Relaxed point defects in Mg2ZnAs2 (P3m1)

Each is one defect in a periodic cell, named by the atoms that it adds and removes. Nearby atoms may have rearranged, and its site needn't be the most stable one. Unless it was free, the lattice is the bulk crystal's, which may come from another functional.

Mg in place of one As atom (As19Mg21Zn10, charge +3), loosely relaxed in r2SCAN+rVV10:
50
Lattice="6.1955 -3.577 6.7061 8.2607 0 -6.7061 4.1304 7.154 6.7061" pbc="T T T"
Mg 8.315 0.058 -3.601
As 4.049 -0.01 -2.597
As 10.373 3.529 -2.543
Zn 12.467 -2.448 -1.788
Zn 10.514 1.228 -1.674
Zn 5.954 1.309 -1.738
Mg 8.25 0.017 -0.313
Mg 12.414 -0.132 0.105
Mg 3.957 0.057 0.069
Mg 10.509 3.68 0.081
As 6.182 1.155 0.838
As 10.297 1.181 0.861
As 8.241 4.714 0.878
As 12.569 -2.457 1.3
As 1.932 1.185 1.285
As 12.426 4.908 1.39
Mg 6.258 -1.152 2.297
Mg 8.263 2.319 2.315
Mg 10.305 -1.125 2.438
Mg 14.457 -0.642 2.469
Mg 4.143 2.357 2.477
Mg 12.34 2.365 2.471
Mg 9.948 5.715 2.511
As 8.251 0.013 4.104
As 12.37 0.065 4.112
As 6.235 3.561 4.057
As 10.293 3.551 4.103
As 4.186 -0.081 4.16
As 14.563 3.516 4.187
Zn 4.169 4.78 4.514
Zn 8.205 -2.37 4.733
Zn 14.478 1.15 5.039
Zn 6.209 1.222 4.968
Zn 10.251 1.189 5.042
Zn 12.437 4.553 4.975
Zn 8.251 4.748 4.986
Mg 4.183 7.078 6.647
Mg 12.328 0.012 6.746
Mg 10.382 3.546 6.731
Mg 6.061 3.776 6.69
Mg 8.198 -0.086 6.753
Mg 14.627 3.616 6.829
As 12.457 4.821 7.543
As 6.142 1.348 7.561
As 8.324 4.767 7.557
As 10.269 1.179 7.676
Mg 8.185 2.424 9.033
Mg 12.43 2.353 9.059
Mg 6.628 5.68 9.227
As 10.33 3.579 10.715

Mg in place of one As atom (As19Mg21Zn10, charge -1), loosely relaxed in r2SCAN+rVV10:
50
Lattice="6.1955 -3.577 6.7061 8.2607 0 -6.7061 4.1304 7.154 6.7061" pbc="T T T"
Mg 10.705 -1.377 -4.035
Mg 8.271 -0.033 -3.469
As 3.965 0.01 -2.601
As 10.414 3.596 -2.603
Zn 10.305 1.049 -2.157
Zn 6.236 1.136 -2.207
Zn 12.427 -2.417 -1.732
Mg 8.211 0.009 -0.525
Mg 12.381 -0.057 0.029
Mg 4.104 0.066 0.033
Mg 6.176 3.497 0.008
Mg 10.461 3.607 0.037
Mg 12.387 7.108 0.01
As 10.26 1.156 0.783
As 8.287 -2.281 0.884
As 6.232 1.146 0.923
As 8.25 4.728 0.915
As 1.987 1.191 1.097
As 12.497 -2.409 1.187
As 12.395 4.898 1.309
Mg 6.307 -1.135 2.391
Mg 10.241 -1.084 2.41
Mg 8.302 2.253 2.369
Mg 12.271 2.34 2.483
Mg 4.213 2.357 2.472
Mg 14.447 -0.788 2.564
Mg 9.967 5.747 2.652
As 4.348 -0.043 4.115
As 8.305 -0.019 4.144
As 12.341 0.121 4.106
As 10.185 3.449 4.118
As 6.185 3.59 4.127
As 14.536 3.469 4.166
Zn 12.367 4.837 4.585
Zn 4.149 4.81 4.854
Zn 8.18 -2.355 5.01
Zn 14.497 1.135 5.032
Zn 6.287 1.235 5
Zn 8.219 4.771 5.003
Zn 10.272 1.166 5.089
Mg 10.413 3.595 6.709
Mg 8.26 -0.015 6.807
Mg 14.509 3.63 6.781
Mg 6.098 3.722 6.779
As 6.169 1.289 7.629
As 8.312 4.77 7.628
As 10.351 1.2 7.699
Mg 12.413 2.441 9.128
Mg 8.243 2.373 9.2
As 10.334 3.583 10.81

Mg in place of one As atom (As19Mg21Zn10, charge +2, atomic moments summing to 0.4 μB), relaxed in r2SCAN+rVV10:
50
Lattice="6.1955 -3.577 6.7061 8.2607 0 -6.7061 4.1304 7.154 6.7061" pbc="T T T"
Mg 8.285 0.018 -3.514
As 4.041 0.026 -2.593
As 10.367 3.484 -2.555
Zn 6.164 1.214 -1.903
Zn 12.461 -2.442 -1.714
Zn 10.534 1.183 -1.697
Mg 8.22 0.024 -0.339
Mg 12.412 -0.114 0.102
Mg 3.981 0.087 0.061
Mg 10.49 3.663 0.076
As 10.284 1.169 0.846
As 6.177 1.16 0.865
As 8.217 4.703 0.871
As 12.547 -2.462 1.22
As 1.923 1.176 1.292
As 12.399 4.898 1.381
Mg 6.267 -1.135 2.306
Mg 8.245 2.32 2.326
Mg 10.291 -1.14 2.433
Mg 14.419 -0.689 2.481
Mg 4.17 2.347 2.476
Mg 12.358 2.375 2.501
Mg 9.914 5.748 2.502
As 8.259 0.014 4.129
As 12.342 0.083 4.089
As 6.233 3.566 4.08
As 10.296 3.589 4.098
As 4.232 -0.082 4.157
As 14.588 3.471 4.173
Zn 4.15 4.757 4.556
Zn 8.182 -2.376 4.778
Zn 12.499 4.698 4.87
Zn 14.473 1.121 5.023
Zn 6.227 1.224 4.991
Zn 10.257 1.222 5.035
Zn 8.246 4.785 4.988
Mg 12.308 -0.027 6.706
Mg 10.391 3.58 6.714
Mg 6.059 3.774 6.715
Mg 4.193 7.055 6.657
Mg 8.21 -0.084 6.78
Mg 14.577 3.603 6.796
As 12.451 4.835 7.543
As 6.154 1.337 7.583
As 8.31 4.789 7.571
As 10.281 1.195 7.67
Mg 8.202 2.436 9.051
Mg 12.421 2.375 9.078
Mg 6.593 5.687 9.295
As 10.312 3.558 10.724

Zn in place of one As atom (As19Mg20Zn11, charge +1), relaxed in r2SCAN+rVV10:
50
Lattice="6.1955 -3.577 6.7061 8.2607 0 -6.7061 4.1304 7.154 6.7061" pbc="T T T"
Zn 8.353 -0.011 -2.927
As 4.073 0.036 -2.619
As 10.363 3.49 -2.579
Zn 6.295 1.23 -2.21
Zn 12.45 -2.428 -1.766
Zn 10.501 1.177 -1.711
Mg 8.104 0.079 -0.219
Mg 0.033 -0.009 0.036
Mg 4.091 0.079 0.04
Mg 12.404 -0.077 0.072
Mg 10.338 3.577 0.05
As 10.243 1.135 0.849
As 8.186 4.736 0.882
As 6.163 1.201 1.006
As 12.44 -2.443 1.077
As 12.377 4.793 1.053
As 1.992 1.167 1.205
Mg 6.253 -1.169 2.372
Mg 10.222 -1.172 2.395
Mg 8.212 2.383 2.4
Mg 12.391 2.386 2.446
Mg 10.119 5.841 2.392
Mg 14.391 -0.977 2.495
Mg 4.179 2.408 2.507
Mg 14.617 5.801 2.554
As 12.311 0.12 4.041
As 10.336 3.635 4.035
As 4.217 -0.054 4.137
As 8.253 -0.006 4.141
As 14.597 3.455 4.084
As 6.216 3.585 4.12
Zn 12.571 4.813 4.721
Zn 8.224 -2.389 4.931
Zn 14.45 1.122 4.97
Zn 6.226 1.218 5.011
Zn 10.263 1.242 4.986
Zn 4.156 4.749 4.976
Zn 8.271 4.807 4.953
Mg 12.314 -0.069 6.655
Mg 6.198 3.638 6.747
Mg 10.372 3.609 6.665
Mg 14.499 3.583 6.703
Mg 8.241 -0.064 6.795
As 12.42 4.849 7.499
As 6.181 1.237 7.645
As 10.308 1.221 7.637
As 8.307 4.801 7.618
Mg 8.277 2.4 9.099
Mg 12.385 2.387 9.108
As 10.357 3.52 10.788

Zn in place of one As atom (As19Mg20Zn11, charge +3), loosely relaxed in r2SCAN+rVV10:
50
Lattice="6.1955 -3.577 6.7061 8.2607 0 -6.7061 4.1304 7.154 6.7061" pbc="T T T"
As 8.332 0.019 -2.769
As 10.33 3.468 -2.758
As 4.163 0.032 -2.621
Zn 12.445 -2.412 -1.827
Zn 6.163 1.234 -1.795
Zn 10.28 1.202 -1.568
Mg 12.314 0.028 -0.052
Mg 8.236 0.007 -0.044
Mg 10.342 3.584 -0.038
Mg 0.305 0.17 0.091
Mg 3.894 0.16 0.104
As 12.486 -2.369 0.827
As 12.421 4.837 0.809
As 6.158 1.186 0.887
As 8.27 4.764 0.876
As 10.283 1.225 0.985
Mg 6.236 -1.195 2.362
Mg 10.329 -1.207 2.4
Zn 2.019 1.166 2.442
Mg 12.405 2.41 2.406
Mg 8.259 2.464 2.404
Mg 10.362 5.923 2.356
Mg 14.044 -0.946 2.508
Mg 14.472 5.521 2.522
Mg 4.507 2.597 2.563
As 3.994 0.065 3.946
As 10.356 3.579 4.047
As 8.212 -0.03 4.105
As 12.263 0.044 4.105
As 14.549 3.449 4.065
As 6.324 3.624 4.101
Zn 8.291 -2.388 4.647
Zn 14.403 1.094 4.925
Zn 6.192 1.197 4.908
Zn 12.442 4.693 4.902
Zn 4.191 4.783 4.901
Zn 10.191 1.217 4.972
Zn 8.365 4.847 4.964
Mg 12.366 0.026 6.711
Mg 6.256 3.566 6.692
Mg 10.343 3.57 6.684
Mg 14.525 3.566 6.688
Mg 8.233 -0.32 6.813
As 6.182 1.146 7.533
As 12.44 4.765 7.541
As 10.243 1.156 7.623
As 8.294 4.844 7.606
Mg 8.228 2.369 9.055
Mg 12.408 2.38 9.099
As 10.398 3.577 10.783

Zn in place of one As atom (As19Mg20Zn11, charge -1), relaxed in r2SCAN+rVV10:
50
Lattice="6.1955 -3.577 6.7061 8.2607 0 -6.7061 4.1304 7.154 6.7061" pbc="T T T"
Mg 8.265 0.011 -6.639
Mg 10.446 -1.241 -4.124
Zn 8.282 -0.019 -2.872
As 3.996 -0.008 -2.648
As 10.419 3.639 -2.608
Zn 6.238 1.138 -2.199
Zn 10.294 1.128 -2.139
Zn 12.394 -2.405 -1.761
Mg 8.18 0.033 -0.265
Mg 4.146 0.042 -0.018
Mg 12.383 -0.022 0.02
Mg 6.194 3.526 -0.012
Mg 10.383 3.571 0.012
As 10.258 1.156 0.818
As 8.261 -2.309 0.872
As 8.259 4.752 0.935
As 2.066 1.197 1.009
As 6.203 1.179 0.959
As 12.429 -2.393 1.07
As 12.402 4.812 1.066
Mg 6.255 -1.159 2.416
Mg 10.246 -1.124 2.4
Mg 8.282 2.321 2.404
Mg 12.328 2.346 2.452
Mg 4.19 2.392 2.46
Mg 14.5 -1.083 2.569
Mg 10.217 5.878 2.564
As 4.278 -0.033 4.101
As 8.293 -0.017 4.126
As 12.35 0.084 4.079
As 10.251 3.485 4.076
As 14.51 3.492 4.115
As 6.195 3.569 4.128
Zn 12.372 4.833 4.605
Zn 8.245 4.763 4.949
Zn 8.21 -2.369 4.985
Zn 14.479 1.145 4.995
Zn 6.252 1.2 5.007
Zn 10.295 1.175 5.031
Zn 4.169 4.808 4.973
Mg 10.367 3.601 6.689
Mg 14.468 3.603 6.737
Mg 8.274 -0.002 6.781
Mg 6.189 3.614 6.772
As 8.292 4.791 7.644
As 6.191 1.21 7.674
As 10.354 1.214 7.676
Mg 12.392 2.414 9.135
Mg 8.267 2.387 9.194
As 10.333 3.586 10.831

Zn in place of one As atom (As19Mg20Zn11, charge -3), relaxed in r2SCAN+rVV10:
50
Lattice="6.1955 -3.577 6.7061 8.2607 0 -6.7061 4.1304 7.154 6.7061" pbc="T T T"
Mg 8.235 0.023 -6.622
Mg 10.234 -1.136 -4.227
Zn 8.27 -0.008 -2.83
As 10.365 3.587 -2.685
As 4.1 -0.032 -2.641
Zn 10.229 1.075 -2.125
Zn 6.334 1.091 -1.984
Zn 12.323 -2.375 -1.765
Mg 8.345 -0.014 -0.212
Mg 10.323 3.472 -0.065
Mg 4.231 0.029 -0.033
Mg 12.323 0.088 -0.027
Mg 6.237 3.531 0.024
As 12.309 -2.329 0.843
As 2.125 1.19 0.848
As 12.357 4.745 0.881
As 8.304 4.787 0.927
As 6.25 1.19 0.995
As 8.256 -2.342 1.08
As 10.33 1.21 1.07
Mg 4.187 2.343 2.435
Mg 14.435 -1.299 2.502
Mg 10.313 -1.159 2.459
Mg 6.244 -1.15 2.487
Mg 8.286 2.36 2.472
Mg 12.341 2.368 2.489
Mg 10.382 6.047 2.476
As 4.236 0.004 4.072
As 8.308 0.007 4.142
As 12.351 0.015 4.119
As 10.255 3.535 4.12
As 14.434 3.491 4.053
As 6.204 3.565 4.103
Zn 12.342 4.922 4.623
Zn 8.263 -2.391 4.947
Zn 14.466 1.135 4.933
Zn 6.242 1.166 5
Zn 10.332 1.208 5.022
Zn 4.116 4.744 4.98
Zn 8.247 4.773 4.977
Mg 6.197 3.572 6.747
Mg 14.338 3.608 6.665
Mg 10.39 3.655 6.726
Mg 8.307 0.018 6.763
As 6.208 1.174 7.666
As 10.381 1.228 7.679
As 8.255 4.794 7.676
Mg 8.29 2.394 9.208
Mg 12.417 2.424 9.194
As 10.295 3.577 10.852

Zn in place of one As atom (As19Mg20Zn11, charge +2, atomic moments summing to 0.4 μB), loosely relaxed in r2SCAN+rVV10:
50
Lattice="6.1955 -3.577 6.7061 8.2607 0 -6.7061 4.1304 7.154 6.7061" pbc="T T T"
As 4.189 0.002 -2.712
As 8.309 0.004 -2.715
As 10.354 3.52 -2.689
Zn 12.45 -2.422 -1.832
Zn 6.152 1.202 -1.795
Zn 10.27 1.212 -1.57
Mg 12.323 0.039 -0.068
Mg 8.22 0.007 -0.021
Mg 3.839 0.179 0.019
Mg 10.369 3.609 -0.005
Mg 0.37 0.2 0.056
As 12.51 -2.367 0.788
As 6.114 1.177 0.875
As 8.268 4.754 0.888
As 12.443 4.875 0.858
As 10.288 1.23 0.981
Mg 6.23 -1.194 2.364
Mg 10.33 -1.22 2.4
Zn 1.964 1.226 2.448
Mg 8.246 2.433 2.42
Mg 12.421 2.409 2.422
Mg 10.356 5.963 2.374
Mg 14.061 -0.953 2.475
Mg 14.492 5.552 2.549
Mg 4.485 2.597 2.571
As 3.99 0.076 3.944
As 8.215 -0.034 4.06
As 12.281 0.026 4.092
As 14.537 3.447 4.071
As 6.308 3.631 4.108
As 10.354 3.565 4.053
Zn 8.295 -2.421 4.729
Zn 14.421 1.08 4.943
Zn 6.213 1.197 4.899
Zn 12.433 4.701 4.912
Zn 4.177 4.813 4.944
Zn 10.193 1.198 4.967
Zn 8.368 4.848 4.95
Mg 12.369 0.009 6.701
Mg 6.255 3.578 6.704
Mg 10.333 3.559 6.691
Mg 14.529 3.56 6.695
Mg 8.231 -0.4 6.796
As 6.203 1.148 7.523
As 12.438 4.755 7.546
As 10.234 1.127 7.6
As 8.292 4.871 7.588
Mg 8.255 2.369 9.071
Mg 12.398 2.382 9.1
As 10.366 3.563 10.718

Zn in place of one As atom (As19Mg20Zn11, charge -2, atomic moments summing to 0.4 μB), relaxed in r2SCAN+rVV10:
50
Lattice="6.1955 -3.577 6.7061 8.2607 0 -6.7061 4.1304 7.154 6.7061" pbc="T T T"
Mg 8.25 0.017 -6.633
Mg 10.324 -1.2 -4.179
Zn 8.264 -0.013 -2.824
As 10.39 3.617 -2.65
As 4.043 -0.017 -2.637
Zn 10.26 1.112 -2.165
Zn 6.283 1.115 -2.042
Zn 12.356 -2.388 -1.75
Mg 8.312 0.011 -0.217
Mg 4.181 0.032 -0.016
Mg 12.344 0.051 -0.018
Mg 6.222 3.542 0.011
Mg 10.346 3.513 -0.031
As 12.359 -2.351 0.918
As 2.092 1.195 0.942
As 6.241 1.182 0.946
As 8.287 4.777 0.934
As 12.381 4.769 0.946
As 8.261 -2.324 0.984
As 10.306 1.189 0.99
Mg 10.293 -1.158 2.443
Mg 4.2 2.368 2.445
Mg 8.279 2.355 2.45
Mg 6.253 -1.155 2.451
Mg 14.436 -1.199 2.528
Mg 12.338 2.355 2.474
Mg 10.31 5.981 2.508
As 4.254 -0.013 4.077
As 8.3 -0.015 4.138
As 12.355 0.045 4.105
As 10.251 3.517 4.102
As 14.469 3.49 4.074
As 6.203 3.56 4.11
Zn 12.357 4.872 4.606
Zn 8.227 -2.388 4.978
Zn 14.474 1.14 4.954
Zn 6.248 1.171 4.999
Zn 10.312 1.193 5.015
Zn 4.14 4.774 4.979
Zn 8.247 4.771 4.966
Mg 10.378 3.632 6.708
Mg 14.392 3.602 6.689
Mg 8.293 0.006 6.775
Mg 6.199 3.582 6.754
As 6.199 1.186 7.669
As 10.37 1.223 7.674
As 8.269 4.79 7.662
Mg 8.28 2.389 9.196
Mg 12.405 2.428 9.167
As 10.31 3.581 10.837

One Zn vacancy (As38Mg38Zn18, charge -2), relaxed in r2SCAN+rVV10:
94
Lattice="10.3259 -3.577 -6.7061 -2.0652 10.731 -6.7061 2.0652 3.577 13.4121" pbc="T T T"
As 8.181 7.113 -9.452
As 4.087 7.19 -9.367
Zn 8.22 4.791 -8.531
Zn 2.028 8.347 -8.461
Zn 6.187 8.334 -8.537
Mg 8.398 7.25 -6.866
Mg 8.239 0.01 -6.729
Mg 6.182 3.579 -6.735
Mg 4.124 7.18 -6.73
As 6.156 1.191 -5.803
As 4.111 4.777 -5.807
As 8.242 4.817 -5.846
As 2.045 8.347 -5.789
As 6.223 8.329 -5.831
Mg 6.156 -1.193 -4.306
Mg 4.084 2.369 -4.312
Mg 8.253 2.412 -4.315
Mg 2.055 5.972 -4.289
Mg 6.224 5.993 -4.334
Mg 4.129 9.547 -4.266
Mg 8.268 9.54 -4.29
Mg 10.406 -1.23 -4.198
Mg -0.007 9.654 -4.199
As 2.158 10.682 -2.758
As 4.134 -0.001 -2.657
As 8.271 0.011 -2.676
As 2.068 3.586 -2.668
As 6.206 3.569 -2.675
As 10.293 3.638 -2.662
As 4.157 7.127 -2.661
As 0.002 7.168 -2.672
As 8.231 7.171 -2.622
Zn 2.06 1.2 -1.787
Zn 6.211 1.199 -1.785
Zn 10.336 1.232 -1.834
Zn -0.012 4.791 -1.801
Zn 4.142 4.771 -1.791
Zn 8.231 4.802 -1.781
Zn 2.091 8.365 -1.825
Zn 6.185 8.363 -1.77
Mg 1.883 10.819 -0.172
Mg 4.132 -0.003 -0.016
Mg 8.262 -0.011 -0.037
Mg 2.051 3.594 -0.024
Mg 6.183 3.567 -0.029
Mg 10.302 3.569 -0.029
Mg -0.012 7.171 -0.033
Mg 4.102 7.157 -0.019
Mg 8.228 7.161 0.008
Mg 6.177 10.742 -0.015
Mg 10.304 10.736 0.01
As 2.059 1.201 0.877
As 6.196 1.189 0.899
As 10.35 1.168 0.86
As -0.026 4.779 0.887
As 4.122 4.765 0.896
As 8.243 4.762 0.92
As 10.307 8.343 0.915
As 2.039 8.395 0.872
As 6.162 8.359 0.931
As 4.06 11.901 0.865
As -0.02 11.928 1.097
Mg 8.268 2.357 2.395
Mg 6.165 5.945 2.417
Mg 2.043 5.967 2.432
Mg 10.317 5.971 2.423
Mg -0.022 9.572 2.412
Mg 4.058 9.577 2.377
Mg 4.029 2.329 2.5
Mg 8.266 9.566 2.466
As 2.057 3.698 3.942
As 6.181 3.562 4.034
As 10.319 3.585 4.041
As 8.233 7.121 4.047
As 4.142 7.2 4.044
As 8.313 0.015 4.052
As 2.053 10.733 4.08
Zn 6.187 1.166 4.884
Zn 4.096 4.797 4.863
Zn 8.224 4.755 4.901
Zn 2.047 8.361 4.924
Zn 6.183 8.384 4.896
Zn -0.02 11.926 4.94
Zn 10.332 1.214 4.953
Mg 2.046 3.391 6.524
Mg 6.155 3.565 6.669
Mg 4.119 7.142 6.675
Mg 2.048 10.723 6.713
As 10.299 1.213 7.625
As 4.065 4.74 7.57
As 2.045 8.326 7.625
Mg 4.093 2.377 9.118
Mg 2.045 5.902 9.082
As 2.068 3.596 10.793

One Mg vacancy (As38Mg37Zn19, charge -2), relaxed in r2SCAN+rVV10:
94
Lattice="10.3259 -3.577 -6.7061 -2.0652 10.731 -6.7061 2.0652 3.577 13.4121" pbc="T T T"
As 4.152 7.147 -9.361
As 8.271 7.12 -9.372
Zn 6.248 8.395 -8.605
Zn 8.253 4.812 -8.476
Zn 2.084 8.348 -8.498
Mg 6.216 3.576 -6.712
Mg 8.256 7.149 -6.748
Mg 4.17 7.152 -6.735
Mg 10.329 -3.478 -6.609
Mg 8.353 -0.045 -6.615
As 6.221 1.194 -5.791
As 4.145 4.765 -5.777
As 2.095 8.316 -5.789
As 6.208 8.368 -5.806
As 8.25 4.782 -5.74
Mg 6.227 -1.189 -4.308
Mg 4.148 2.389 -4.257
Mg 8.296 2.372 -4.302
Mg 2.079 5.939 -4.263
Mg 6.205 5.994 -4.279
Mg 4.153 9.544 -4.289
Mg 0.008 9.572 -4.307
Mg 8.28 9.558 -4.291
As 4.195 -0.014 -2.678
As 8.237 0.049 -2.663
As 0.017 7.207 -2.683
As 2.08 10.748 -2.651
As 2.074 3.563 -2.597
As 6.209 3.604 -2.634
As 10.355 3.602 -2.637
As 4.139 7.152 -2.639
As 8.281 7.171 -2.629
Zn 10.338 1.15 -1.901
Zn 6.237 1.212 -1.764
Zn 4.115 4.758 -1.753
Zn 8.278 4.783 -1.773
Zn 6.194 8.343 -1.769
Zn 2.076 8.38 -1.792
Zn 2.13 1.161 -1.72
Zn 0.026 4.838 -1.728
Mg 4.211 -0.031 -0.039
Mg 8.264 0.027 -0.038
Mg 6.196 3.58 -0.004
Mg 10.341 3.551 -0.013
Mg 4.114 7.142 -0.005
Mg -0.004 7.229 -0.044
Mg 8.264 7.154 0.003
Mg 6.128 10.698 -0.034
Mg 2.031 10.764 -0.025
Mg 1.99 3.524 0.09
As 2.164 1.135 0.887
As 10.343 1.183 0.922
As 4.116 4.757 0.919
As 8.272 4.765 0.929
As 0.007 4.878 0.884
As 6.179 8.317 0.934
As 2.074 8.381 0.925
As 10.324 8.36 0.911
As -0.025 11.942 0.916
As 4.094 11.938 0.926
As 6.217 1.214 0.963
Mg 4.11 2.373 2.402
Mg 8.307 2.389 2.444
Mg 2.037 5.946 2.397
Mg 6.186 5.938 2.434
Mg 10.334 5.963 2.444
Mg 0 9.562 2.429
Mg 4.131 9.561 2.431
Mg 8.272 9.578 2.406
As 8.238 -0.019 4.037
As 2.139 3.622 4.052
As 6.232 3.596 4.078
As 10.372 3.578 4.107
As 8.284 7.146 4.064
As 4.149 7.165 4.074
As 2.071 10.747 4.073
Zn 2.017 1.242 4.805
Zn 6.186 1.213 4.926
Zn 6.212 8.345 4.922
Zn 2.08 8.364 4.94
Zn 10.283 1.176 4.981
Zn 4.135 4.769 4.955
Zn 8.306 4.766 4.968
Zn 0.001 11.979 4.97
Mg 2.097 3.598 6.674
Mg 6.206 3.594 6.711
Mg 4.14 7.155 6.709
Mg 2.074 10.737 6.709
As 10.231 1.14 7.592
As 2.067 8.348 7.644
As 4.151 4.786 7.678
Mg 4.097 2.404 9.151
Mg 2.065 5.956 9.18
As 2.077 3.607 10.82
